Relaxed structures from a DFT study of these cases:
- tetrakis(dimethylamido)hafnium adsorbed on a full inhibitor layer of ethanol (bound by EtOH + OH* → C2H5O* + H2O; 3.4 per nm²) on amorphous MoO3 with 4.1 OH per nm² (a model of molybdenum's native oxide)
- the reaction [C2H5O]* + Hf(NMe2)4 → NMe2* + [C2H5O]Hf(NMe2)3 (Hf(NMe2)4 = tetrakis(dimethylamido)hafnium) at a full inhibitor layer of ethanol (bound by EtOH + OH* → C2H5O* + H2O; 3.4 per nm²) on amorphous MoO3 with 4.1 OH per nm² (a model of molybdenum's native oxide)
- the reaction O-H* + Hf(NMe2)4 → O-Hf(NMe2)3* + HNMe2 (Hf(NMe2)4 = tetrakis(dimethylamido)hafnium) at a full inhibitor layer of ethanol (bound by EtOH + OH* → C2H5O* + H2O; 3.4 per nm²) on amorphous MoO3 with 4.1 OH per nm² (a model of molybdenum's native oxide)
- tetrakis(dimethylamido)hafnium adsorbed on a full inhibitor layer of ethanol (bound by EtOH + OH* → C2H5O* + H2O; 3.4 per nm²), less one molecule per cell, on amorphous MoO3 with 4.1 OH per nm² (a model of molybdenum's native oxide)
- the reaction O-H* + Hf(NMe2)4 → O-Hf(NMe2)3* + HNMe2 (Hf(NMe2)4 = tetrakis(dimethylamido)hafnium) at a full inhibitor layer of ethanol (bound by EtOH + OH* → C2H5O* + H2O; 3.4 per nm²), less one molecule per cell, on amorphous MoO3 with 4.1 OH per nm² (a model of molybdenum's native oxide)
- the reaction [C2H5O]* + Hf(NMe2)4 → NMe2* + [C2H5O]Hf(NMe2)3 (Hf(NMe2)4 = tetrakis(dimethylamido)hafnium) at a full inhibitor layer of ethanol (bound by EtOH + OH* → C2H5O* + H2O; 3.4 per nm²), less one molecule per cell, on amorphous MoO3 with 4.1 OH per nm² (a model of molybdenum's native oxide)
- the reaction Hf(NMe2)4 → Hf(NMe2)3* + NMe2* (Hf(NMe2)4 = tetrakis(dimethylamido)hafnium) at a full inhibitor layer of ethanol (bound by EtOH + OH* → C2H5O* + H2O; 3.4 per nm²), less one molecule per cell, on amorphous MoO3 with 4.1 OH per nm² (a model of molybdenum's native oxide)

They can include metastable forms and reference structures, such as a clean host or a free molecule. Learned potentials proposed many of the starting structures, and made any amorphous part.

A slab (C16H46HfMo24N4O75), relaxed in r2SCAN+rVV10 with the first 43 atoms held:
166
Lattice="13 0 0 -6.5 11.2583 0 0 0 30" pbc="T T F"
O -2.151 4.494 6
O -0.95 9.185 7.229
O 8.567 1.091 7.396
Mo -2.117 4.834 7.626
O -1.539 6.527 7.747
O 6.435 5.624 7.984
O 9.152 5.327 8.115
O -0.499 4.087 8.322
O 10.257 3.019 8.43
O 5.813 8.746 8.506
O 2.169 2.164 8.592
O 3.189 4.625 8.637
Mo -1.074 8.255 8.609
O 0.763 7.199 8.722
Mo 8.963 1.84 8.828
O 2.924 8.847 8.979
O 7.749 3.328 9.081
Mo 7.602 5.463 9.164
O -2.623 8.65 9.317
O 4.824 2.537 9.488
Mo 2.947 3.269 9.6
O 0.022 9.267 9.84
O 9.829 0.616 9.915
O -0.38 1.605 9.937
O 7.693 7.056 9.885
Mo 1.635 8.255 9.87
Mo -0.291 3.282 9.985
O -5.095 9.765 10.029
O 7.378 1.193 10.089
Mo 6.277 8.704 10.109
O -2.503 11.09 10.23
Mo 6.331 2.698 10.397
O 1.331 3.843 10.587
O 6.424 4.612 10.554
O -1.199 6.78 10.633
O 5.244 7.024 10.683
O 5.21 9.742 10.908
Mo -3.538 9.984 10.949
O 9.081 5.018 10.977
O -1.529 3.874 11.064
O 2.178 7.141 11.236
O 3.85 4.557 11.278
O 2.118 9.838 11.312
O 3.02 2.061 11.45
Mo 9.02 0.254 11.626
O 9.08 2.452 11.688
Mo 4.892 5.779 11.887
O -2.707 8.582 11.987
O 5.988 2.46 12.058
Mo 9.669 4.037 12.286
Mo -1.51 7.22 12.262
O 7.202 8.244 12.323
O -4.086 10.911 12.338
O 10.323 0.188 12.663
O 0.164 7.741 12.745
O 7.566 0.546 12.906
O -2.122 5.709 12.924
O 6.19 5.229 13.011
Mo 2.764 1.703 13.132
O 0.864 1.964 13.108
O 3.89 6.662 13.099
Mo 1.941 7.055 13.218
O 4.583 0.805 13.487
O 11.066 3.023 13.517
O 8.6 4.358 13.637
O 1.444 5.573 13.842
Mo 6.253 1.25 13.95
O 3.308 3.117 13.865
Mo 7.238 8.336 14.055
Mo -0.57 2.164 14.28
O -1.825 7.882 14.44
O 2.166 8.17 14.505
O 6.482 2.93 14.579
O 5.752 9.123 14.641
O -4.426 9.295 14.574
O 7.489 6.68 14.814
O 11.962 0.597 14.906
Mo 6.777 4.864 14.857
O 2.349 0.765 15.023
H 2.842 9.401 15.147
O 6.411 0.326 15.385
O 5.282 5.24 15.481
O 3.368 10.169 15.535
O -0.046 3.083 15.601
H -1.267 5.456 15.664
H -1.478 10.803 15.746
O -2.272 10.252 15.956
Mo -2.031 8.238 16.119
Mo 5.034 10.177 16.259
H 4.917 2.799 16.417
H 2.492 3.026 16.377
H 3.215 4.628 16.377
Mo -4.204 10.85 16.361
O 7.662 4.453 16.489
O -5.955 10.483 16.536
H -2.507 4.57 16.563
C -1.807 5.408 16.614
O -2.639 6.591 16.752
O -0.485 8.32 16.783
C 3.076 3.728 16.974
O 5.045 8.766 17.177
O -3.737 8.922 17.154
C 4.396 3.083 17.337
O 11.298 0.219 17.544
H 8.237 7.171 17.515
H -0.101 1.492 17.638
H 6.272 1.641 17.572
H -0.236 4.4 17.631
O 2.591 0.509 17.748
H 2.886 7.874 17.724
C -0.86 5.282 17.783
H -0.203 6.151 17.844
H 4.202 2.173 17.908
H 2.491 3.957 17.864
H 2.348 6.199 17.873
C -4.617 8.141 17.994
H 7.42 8.653 18.025
O 5.275 3.927 18.102
H 7.444 0.486 18.181
C 12.076 1.155 18.276
Mo 7.59 4.246 18.35
C 2.593 7.097 18.441
C 6.81 1.335 18.46
H 11.43 2.018 18.47
H -1.415 5.181 18.715
O 9.183 4.553 18.804
H 1.674 7.441 18.94
N 7.658 2.405 18.967
H 6.092 0.998 19.217
H -3.07 7.462 19.323
H -6.265 10.941 19.331
O 6.735 5.447 19.368
N 3.643 6.841 19.409
C -4.021 7.994 19.373
H 9.229 1.103 19.453
H 4.278 8.851 19.498
C 12.581 0.527 19.555
H 1.156 3.342 19.69
Hf 4.65 5.116 19.725
H -3.861 8.973 19.829
C 8.64 1.903 19.917
H 1.476 5.049 20.041
H 8.297 7.414 19.999
H 0.156 1.261 20.123
H 3.007 1.692 20.059
H 11.752 0.178 20.174
H 9.304 2.699 20.245
C 3.965 8.038 20.166
N 3.139 3.792 20.251
C 1.722 4.029 20.341
H 4.577 2.309 20.606
C 3.494 2.461 20.677
H 3.093 8.39 20.739
H 8.132 1.48 20.792
H 4.778 7.846 20.872
H 1.349 3.874 21.367
H 7.345 4.865 21.572
H 3.205 2.278 21.725
N 5.288 5.224 21.711
H 3.318 5.741 22.235
C 6.569 4.993 22.325
C 4.273 5.496 22.705
H 6.555 4.097 22.968
H 6.858 5.835 22.973
H 4.564 6.341 23.347
H 4.107 4.63 23.366

A slab (C8H22Mo24O75), relaxed in r2SCAN+rVV10 with the first 43 atoms held:
129
Lattice="13 0 0 -6.5 11.2583 0 0 0 27.5" pbc="T T F"
O -2.151 4.494 6
O -0.95 9.185 7.229
O 8.567 1.091 7.396
Mo -2.117 4.834 7.626
O -1.539 6.527 7.747
O 6.435 5.624 7.984
O 9.152 5.327 8.115
O -0.499 4.087 8.322
O 10.257 3.019 8.43
O 5.813 8.746 8.506
O 2.169 2.164 8.592
O 3.189 4.625 8.637
Mo -1.074 8.255 8.609
O 0.763 7.199 8.722
Mo 8.963 1.84 8.828
O 2.924 8.847 8.979
O 7.749 3.328 9.081
Mo 7.602 5.463 9.164
O -2.623 8.65 9.317
O 4.824 2.537 9.488
Mo 2.947 3.269 9.6
O 0.022 9.267 9.84
O 9.829 0.616 9.915
O -0.38 1.605 9.937
O 7.693 7.056 9.885
Mo 1.635 8.255 9.87
Mo -0.291 3.282 9.985
O -5.095 9.765 10.029
O 7.378 1.193 10.089
Mo 6.277 8.704 10.109
O -2.503 11.09 10.23
Mo 6.331 2.698 10.397
O 1.331 3.843 10.587
O 6.424 4.612 10.554
O -1.199 6.78 10.633
O 5.244 7.024 10.683
O 5.21 9.742 10.907
Mo -3.538 9.984 10.949
O 9.081 5.018 10.977
O -1.529 3.874 11.064
O 2.178 7.141 11.236
O 3.85 4.557 11.278
O 2.118 9.838 11.312
O 3.035 2.066 11.471
Mo 9.024 0.252 11.627
O 9.076 2.455 11.691
Mo 4.899 5.767 11.881
O -2.723 8.579 11.97
O 5.975 2.455 12.058
Mo 9.673 4.037 12.283
Mo -1.504 7.235 12.259
O 7.141 8.236 12.321
O -4.077 10.907 12.349
O 10.327 0.197 12.667
O 0.179 7.744 12.727
O 7.551 0.536 12.862
O -2.127 5.743 12.941
Mo 2.748 1.699 13.149
O 0.854 1.996 13.08
O 6.139 5.135 13.063
O 3.915 6.665 13.081
Mo 1.946 7.075 13.215
O 11.064 3.061 13.513
O 4.574 0.76 13.604
O 8.593 4.386 13.615
O 3.31 3.091 13.907
O 1.468 5.597 13.862
Mo 6.293 1.219 13.987
Mo 7.119 8.374 14.05
Mo -0.553 2.24 14.289
O -1.763 8.026 14.381
O 2.19 8.205 14.476
O 6.545 2.907 14.631
O 5.663 9.224 14.583
O -4.51 9.26 14.597
O 7.287 6.701 14.815
Mo 6.789 4.851 14.863
H -2.194 10.719 14.878
O 11.962 0.723 15.016
O 2.205 0.758 14.985
H 2.817 9.532 15.094
O 6.563 0.293 15.357
O 3.316 10.328 15.434
O -0.004 3.232 15.542
O 5.332 5.026 15.657
H -1.164 5.632 15.712
O -2.408 10.344 15.756
Mo -2.092 8.33 16.055
H -2.543 4.67 16.238
O 7.943 4.528 16.308
Mo 4.93 10.228 16.276
Mo -4.316 10.878 16.36
C -1.896 5.508 16.515
O -2.773 6.668 16.556
O 6.956 10.446 16.572
H 5.016 2.307 16.826
O -0.61 8.368 16.84
O 8.594 1.778 16.957
O 4.831 8.762 17.082
O -3.704 9.041 17.18
H -0.601 1.814 17.384
O 11.198 0.172 17.624
O 2.51 0.564 17.718
Mo 7.989 3.196 17.651
H -0.558 4.438 17.77
H 4.056 4.388 17.833
C -1.223 5.301 17.848
H 8.314 7.346 17.805
C 5.01 2.464 17.909
H 2.956 3.011 18.006
C 11.74 1.382 18.141
H -0.614 6.167 18.111
C -4.428 8.327 18.211
H 10.892 2.056 18.292
O 6.281 3.017 18.309
C 3.918 3.422 18.316
H 4.911 1.494 18.398
H 7.651 8.883 18.397
H -1.958 5.114 18.631
O 9.031 3.659 18.908
H -2.666 7.656 19.25
H 0.323 0.453 19.267
C -0.527 1.115 19.435
H 3.91 3.558 19.398
C -3.583 8.211 19.454
H -0.149 2.06 19.83
H -3.322 9.197 19.84
H 11.807 0.672 20.175
H -4.139 7.672 20.224

A slab (C16H46HfMo24N4O75), relaxed in r2SCAN+rVV10 with the first 43 atoms held:
166
Lattice="13 0 0 -6.5 11.2583 0 0 0 30" pbc="T T F"
O -2.151 4.494 6
O -0.95 9.185 7.229
O 8.567 1.091 7.396
Mo -2.117 4.834 7.626
O -1.539 6.527 7.747
O 6.435 5.624 7.984
O 9.152 5.327 8.115
O -0.499 4.087 8.322
O 10.257 3.019 8.43
O 5.813 8.746 8.506
O 2.169 2.164 8.592
O 3.189 4.625 8.637
Mo -1.074 8.255 8.609
O 0.763 7.199 8.722
Mo 8.963 1.84 8.828
O 2.924 8.847 8.979
O 7.749 3.328 9.081
Mo 7.602 5.463 9.164
O -2.623 8.65 9.317
O 4.824 2.537 9.488
Mo 2.947 3.269 9.6
O 0.022 9.267 9.84
O 9.829 0.616 9.915
O -0.38 1.605 9.937
O 7.693 7.056 9.885
Mo 1.635 8.255 9.87
Mo -0.291 3.282 9.985
O -5.095 9.765 10.029
O 7.378 1.193 10.089
Mo 6.277 8.704 10.109
O -2.503 11.09 10.23
Mo 6.331 2.698 10.397
O 1.331 3.843 10.587
O 6.424 4.612 10.554
O -1.199 6.78 10.633
O 5.244 7.024 10.683
O 5.21 9.742 10.908
Mo -3.538 9.984 10.949
O 9.081 5.018 10.977
O -1.529 3.874 11.064
O 2.178 7.141 11.236
O 3.85 4.557 11.278
O 2.118 9.838 11.312
O 3.038 2.061 11.468
Mo 9.018 0.253 11.621
O 9.068 2.463 11.699
Mo 4.899 5.772 11.885
O -2.712 8.587 11.976
O 5.953 2.439 12.051
Mo 9.666 4.044 12.292
Mo -1.501 7.236 12.258
O 7.157 8.222 12.33
O -4.081 10.906 12.349
O 10.317 0.206 12.667
O 0.178 7.736 12.731
O 7.537 0.535 12.842
O -2.129 5.748 12.946
O 0.841 1.967 13.043
O 6.17 5.193 13.03
Mo 2.742 1.691 13.139
O 3.903 6.665 13.097
Mo 1.953 7.053 13.218
O 11.065 3.054 13.508
O 4.543 0.753 13.615
O 8.6 4.384 13.641
O 1.454 5.571 13.84
O 3.281 3.09 13.903
Mo 6.274 1.222 13.96
Mo 7.143 8.334 14.06
Mo -0.556 2.206 14.255
O -1.757 8.053 14.408
O 2.161 8.171 14.503
O 6.524 2.902 14.584
O 5.661 9.16 14.603
O -4.515 9.272 14.594
O 7.377 6.686 14.843
Mo 6.766 4.839 14.878
H -2.219 10.78 14.912
O 11.948 0.684 14.972
O 2.166 0.779 15.015
H 2.782 9.49 15.065
O 6.57 0.283 15.326
O 3.293 10.289 15.398
O 0.016 3.179 15.514
O 5.259 5.139 15.518
H -1.237 5.582 15.545
O -2.435 10.391 15.786
Mo -2.057 8.383 16.078
Mo 4.916 10.201 16.227
H 4.98 2.765 16.418
Mo -4.348 10.879 16.369
O 7.696 4.449 16.477
H -2.437 4.675 16.48
C -1.759 5.531 16.505
O -2.624 6.696 16.624
O 6.921 10.426 16.567
H 2.544 2.974 16.671
H 3.293 4.566 16.73
O -0.555 8.526 16.822
O 4.796 8.77 17.094
O -3.713 9.031 17.189
H 6.635 1.625 17.307
H -0.462 1.697 17.292
C 3.205 3.617 17.255
C 4.553 2.944 17.41
H -0.161 4.565 17.517
O 11.153 0.201 17.55
H 8.276 7.283 17.588
H 7.97 0.545 17.688
C -0.788 5.447 17.659
H -0.135 6.319 17.686
O 2.439 0.548 17.75
H 4.427 1.976 17.903
C 11.769 1.397 18.008
H 10.995 2.174 18.013
C 7.229 1.225 18.121
H 4.134 6.381 18.131
C -4.513 8.23 18.092
O 5.486 3.733 18.168
H 2.733 3.786 18.227
H 7.544 8.759 18.241
Mo 7.747 4.14 18.338
H 2.412 6.565 18.485
H -1.325 5.361 18.603
O 9.347 4.54 18.706
H 6.572 0.651 18.783
N 7.917 2.287 18.84
C 3.421 6.665 18.909
H 3.591 7.726 19.13
H -2.849 7.479 19.228
H 0.177 0.464 19.335
C -0.641 1.184 19.383
C -3.787 8.01 19.395
H 9.388 0.947 19.483
O 6.911 5.155 19.558
H -0.245 2.131 19.754
H 2.11 1.801 19.94
C 8.813 1.795 19.869
H -3.58 8.962 19.888
H 4.306 0.646 20.106
H 11.608 0.821 20.085
Hf 4.99 4.401 20.119
N 3.588 5.847 20.098
H 8.591 7.398 20.052
H 9.492 2.581 20.196
N 3.921 2.682 20.524
H 1.983 3.476 20.505
H 8.239 1.446 20.737
H 5.7 1.586 20.689
C 2.495 2.526 20.669
C 4.619 1.449 20.792
H 1.646 6.162 20.858
C 2.699 6.247 21.164
H 2.869 7.293 21.458
H 7.855 4.842 21.607
H 2.226 2.155 21.672
H 4.432 1.091 21.818
N 5.868 4.321 22.026
H 2.843 5.625 22.05
C 7.233 4.532 22.444
H 7.664 3.616 22.882
H 4.011 3.812 22.88
C 5.049 3.981 23.17
H 7.294 5.304 23.226
H 5.404 3.059 23.659
H 5.075 4.775 23.932

A slab (C16H46HfMo24N4O75), relaxed in r2SCAN+rVV10 with the first 43 atoms held:
166
Lattice="13 0 0 -6.5 11.2583 0 0 0 30" pbc="T T F"
O -2.151 4.494 6
O -0.95 9.185 7.229
O 8.567 1.091 7.396
Mo -2.117 4.834 7.626
O -1.539 6.527 7.747
O 6.435 5.624 7.984
O 9.152 5.327 8.115
O -0.499 4.087 8.322
O 10.257 3.019 8.43
O 5.813 8.746 8.506
O 2.169 2.164 8.592
O 3.189 4.625 8.637
Mo -1.074 8.255 8.609
O 0.763 7.199 8.722
Mo 8.963 1.84 8.828
O 2.924 8.847 8.979
O 7.749 3.328 9.081
Mo 7.602 5.463 9.164
O -2.623 8.65 9.317
O 4.824 2.537 9.488
Mo 2.947 3.269 9.6
O 0.022 9.267 9.84
O 9.829 0.616 9.915
O -0.38 1.605 9.937
O 7.693 7.056 9.885
Mo 1.635 8.255 9.87
Mo -0.291 3.282 9.985
O -5.095 9.765 10.029
O 7.378 1.193 10.089
Mo 6.277 8.704 10.109
O -2.503 11.09 10.23
Mo 6.331 2.698 10.397
O 1.331 3.843 10.587
O 6.424 4.612 10.554
O -1.199 6.78 10.633
O 5.244 7.024 10.683
O 5.21 9.742 10.908
Mo -3.538 9.984 10.949
O 9.081 5.018 10.977
O -1.529 3.874 11.064
O 2.178 7.141 11.236
O 3.85 4.557 11.278
O 2.118 9.838 11.312
O 3.042 2.06 11.469
Mo 9.025 0.25 11.621
O 9.076 2.468 11.7
Mo 4.893 5.779 11.891
O -2.707 8.592 11.987
O 5.955 2.435 12.052
Mo 9.67 4.047 12.29
Mo -1.497 7.239 12.256
O 7.153 8.233 12.342
O -4.085 10.901 12.348
O 10.325 0.205 12.669
O 0.176 7.756 12.722
O 7.546 0.536 12.82
O -2.123 5.748 12.948
O 0.834 1.923 13.031
O 6.165 5.219 13.022
Mo 2.749 1.689 13.136
O 3.891 6.675 13.107
Mo 1.958 7.078 13.221
O 11.071 3.054 13.503
O 4.511 0.774 13.627
O 8.607 4.389 13.648
O 3.228 3.109 13.901
O 1.438 5.613 13.866
Mo 6.277 1.188 13.954
Mo 7.123 8.348 14.072
Mo -0.552 2.198 14.237
O -1.743 8.037 14.436
O 2.15 8.221 14.49
O 6.596 2.808 14.635
O 5.625 9.182 14.608
O -4.539 9.303 14.612
Mo 6.786 4.829 14.863
O 7.354 6.734 14.873
H -2.224 10.763 14.945
O 11.938 0.691 14.98
O 2.152 0.787 15.058
H 2.732 9.542 15.055
O 6.541 0.15 15.259
O 3.252 10.334 15.4
O 0.041 3.181 15.481
H -1.308 5.53 15.514
O 5.291 5.057 15.552
O -2.454 10.369 15.812
Mo -2.079 8.359 16.097
H 4.894 2.761 16.183
Mo 4.886 10.207 16.201
Mo -4.377 10.852 16.372
H 2.472 2.869 16.463
H -2.492 4.641 16.484
C -1.806 5.491 16.488
O 7.774 4.441 16.566
O -2.65 6.663 16.624
O 6.894 10.41 16.577
H 3.176 4.441 16.816
O -0.595 8.505 16.882
H 6.838 1.719 16.963
O 4.73 8.793 17.095
H 8.294 0.729 17.154
H -0.434 1.678 17.181
C 4.488 2.773 17.195
C 3.113 3.408 17.16
O -3.752 8.982 17.185
O 11.157 0.223 17.539
H 4.423 1.739 17.545
H -0.197 4.507 17.467
H 8.249 7.221 17.546
C -0.805 5.401 17.616
H -0.136 6.263 17.613
C 7.467 1.212 17.686
O 2.424 0.467 17.796
C 11.813 1.418 17.927
H 11.062 2.218 17.93
O 5.404 3.493 18.036
H 2.963 6.627 17.969
H 2.626 3.379 18.141
C -4.57 8.171 18.055
H 6.873 0.429 18.171
H 4.688 6.417 18.248
H 7.475 8.687 18.174
Mo 7.823 4.054 18.329
H -1.317 5.339 18.576
N 7.991 2.165 18.656
C 3.734 6.621 18.749
O 9.354 4.51 18.871
H 0.221 0.479 19.244
H 9.508 0.823 19.184
H -2.933 7.444 19.246
H 3.803 7.63 19.171
C -0.55 1.25 19.289
C -3.884 7.961 19.383
H 4.393 0.385 19.574
H -0.084 2.193 19.581
O 6.778 4.919 19.571
H 1.353 5.735 19.64
C 8.849 1.558 19.657
N 3.453 5.63 19.783
H 5.84 1.372 19.877
Hf 4.874 4.216 19.862
H -3.706 8.917 19.881
H 11.713 0.973 20.045
H 8.485 7.34 20.023
C 4.844 1.126 20.249
H 2.208 1.305 20.228
H 9.448 2.316 20.161
N 4.025 2.307 20.309
H 8.244 1.031 20.406
C 2.156 5.836 20.382
H 2.075 6.842 20.817
C 2.72 2.049 20.851
H 2.112 2.955 20.865
H 4.94 0.657 21.241
H 1.966 5.116 21.182
H 7.353 3.24 21.523
H 2.779 1.645 21.874
N 5.414 3.908 21.919
C 6.622 3.245 22.332
H 6.431 2.206 22.644
H 3.546 4.512 22.65
C 4.459 4.02 22.99
H 7.072 3.758 23.194
H 4.188 3.036 23.405
H 4.873 4.615 23.817

A slab (C8H23Mo24NO74), relaxed in r2SCAN+rVV10 with the first 43 atoms held:
130
Lattice="13 0 0 -6.5 11.2583 0 0 0 30" pbc="T T F"
O -2.151 4.494 6
O -0.95 9.185 7.229
O 8.567 1.091 7.396
Mo -2.117 4.834 7.626
O -1.539 6.527 7.747
O 6.435 5.624 7.984
O 9.152 5.327 8.115
O -0.499 4.087 8.322
O 10.257 3.019 8.43
O 5.813 8.746 8.506
O 2.169 2.164 8.592
O 3.189 4.625 8.637
Mo -1.074 8.255 8.609
O 0.763 7.199 8.722
Mo 8.963 1.84 8.828
O 2.924 8.847 8.979
O 7.749 3.328 9.081
Mo 7.602 5.463 9.164
O -2.623 8.65 9.317
O 4.824 2.537 9.488
Mo 2.947 3.269 9.6
O 0.022 9.267 9.84
O 9.829 0.616 9.915
O -0.38 1.605 9.937
O 7.693 7.056 9.885
Mo 1.635 8.255 9.87
Mo -0.291 3.282 9.985
O -5.095 9.765 10.029
O 7.378 1.193 10.089
Mo 6.277 8.704 10.109
O -2.503 11.09 10.23
Mo 6.331 2.698 10.397
O 1.331 3.843 10.587
O 6.424 4.612 10.554
O -1.199 6.78 10.633
O 5.244 7.024 10.683
O 5.21 9.742 10.908
Mo -3.538 9.984 10.949
O 9.081 5.018 10.977
O -1.529 3.874 11.064
O 2.178 7.141 11.236
O 3.85 4.557 11.278
O 2.118 9.838 11.312
O 3.036 2.059 11.458
Mo 9.023 0.251 11.623
O 9.071 2.456 11.691
Mo 4.899 5.768 11.889
O -2.725 8.58 11.972
O 5.96 2.442 12.052
Mo 9.667 4.037 12.285
Mo -1.505 7.236 12.258
O -4.084 10.905 12.347
O 7.104 8.233 12.363
O 10.315 0.199 12.677
O 0.172 7.753 12.73
O 7.536 0.53 12.838
O -2.128 5.746 12.945
O 0.846 2.007 13.048
Mo 2.736 1.697 13.134
O 6.117 5.137 13.081
O 3.91 6.681 13.082
Mo 1.957 7.11 13.218
O 11.055 3.062 13.513
O 4.555 0.742 13.597
O 8.582 4.386 13.61
O 3.304 3.084 13.894
O 1.475 5.653 13.907
Mo 6.276 1.206 13.961
Mo 7.099 8.351 14.093
Mo -0.55 2.244 14.27
O -1.781 8.038 14.399
O 2.202 8.281 14.445
O 6.524 2.88 14.595
O -4.524 9.234 14.629
O 5.653 9.21 14.664
O 7.275 6.68 14.849
Mo 6.794 4.811 14.894
H -2.222 10.748 14.867
O 11.976 0.722 14.99
O 2.177 0.759 14.964
H 2.815 9.581 15.119
O 6.576 0.269 15.329
O 0.005 3.233 15.521
O 3.309 10.365 15.5
H -1.215 5.646 15.642
O 5.351 4.977 15.713
O -2.421 10.383 15.755
Mo -2.1 8.371 16.068
O 7.953 4.426 16.288
Mo 4.945 10.269 16.31
H -2.512 4.692 16.367
Mo -4.314 10.923 16.372
C -1.85 5.546 16.527
O -2.737 6.703 16.607
O -6.043 10.491 16.608
O -0.606 8.464 16.83
O 4.827 8.847 17.188
O -3.702 9.092 17.215
H 5.269 1.308 17.277
H 7.457 0.212 17.444
H -0.301 1.711 17.4
O 11.231 0.293 17.603
H 8.189 7.399 17.623
O 2.532 0.656 17.689
H -0.364 4.547 17.663
C -1.029 5.404 17.784
H 5.061 2.965 17.886
H -0.407 6.285 17.948
C 11.932 1.423 18.123
C 5.545 2.006 18.072
N 6.996 2.144 18.1
Mo 7.834 3.862 18.124
C -4.519 8.319 18.135
H 11.203 2.236 18.195
C 7.704 0.882 18.272
H 8.781 1.041 18.288
H 7.58 8.902 18.33
H -1.669 5.236 18.649
O 9.381 3.697 18.809
H 5.18 1.6 19.021
O 6.864 4.964 18.975
H 7.393 0.408 19.209
H -2.852 7.463 19.197
H 0.256 0.284 19.379
C -3.76 8.031 19.405
C -0.472 1.091 19.47
H 0.042 1.972 19.857
H -3.491 8.956 19.917
H 8.61 7.434 20.067
H 11.753 0.799 20.179

A molecule (C8H23HfN3O), relaxed in r2SCAN+rVV10:
36
C8H23HfN3O
C 0.458 -2.37 -2.85
C 1.345 -1.146 -2.727
O 1.096 -0.449 -1.541
H -0.595 -2.081 -2.821
H 0.643 -3.06 -2.024
H 0.647 -2.896 -3.788
H 2.401 -1.444 -2.753
H 1.18 -0.476 -3.581
Hf 0.183 0.202 0.037
C 2.816 0.675 1.432
N 1.441 0.259 1.632
C 1.192 -0.149 2.996
H 3.527 -0.128 1.681
H 2.99 0.955 0.389
H 3.071 1.544 2.056
H 0.157 -0.475 3.114
H 1.369 0.676 3.703
H 1.848 -0.979 3.3
C -1.252 2.277 -1.53
N -0.559 2.063 -0.275
C -0.451 3.276 0.502
H -1.311 1.346 -2.107
H -0.743 3.021 -2.161
H -2.282 2.627 -1.372
H 0.088 3.085 1.431
H 0.086 4.064 -0.048
H -1.441 3.68 0.759
C -2.81 -0.685 0.667
N -1.399 -0.963 0.542
C -1.094 -2.364 0.759
H -3.004 0.374 0.493
H -3.407 -1.267 -0.052
H -3.184 -0.937 1.671
H -0.016 -2.547 0.665
H -1.389 -2.693 1.766
H -1.601 -3.017 0.034
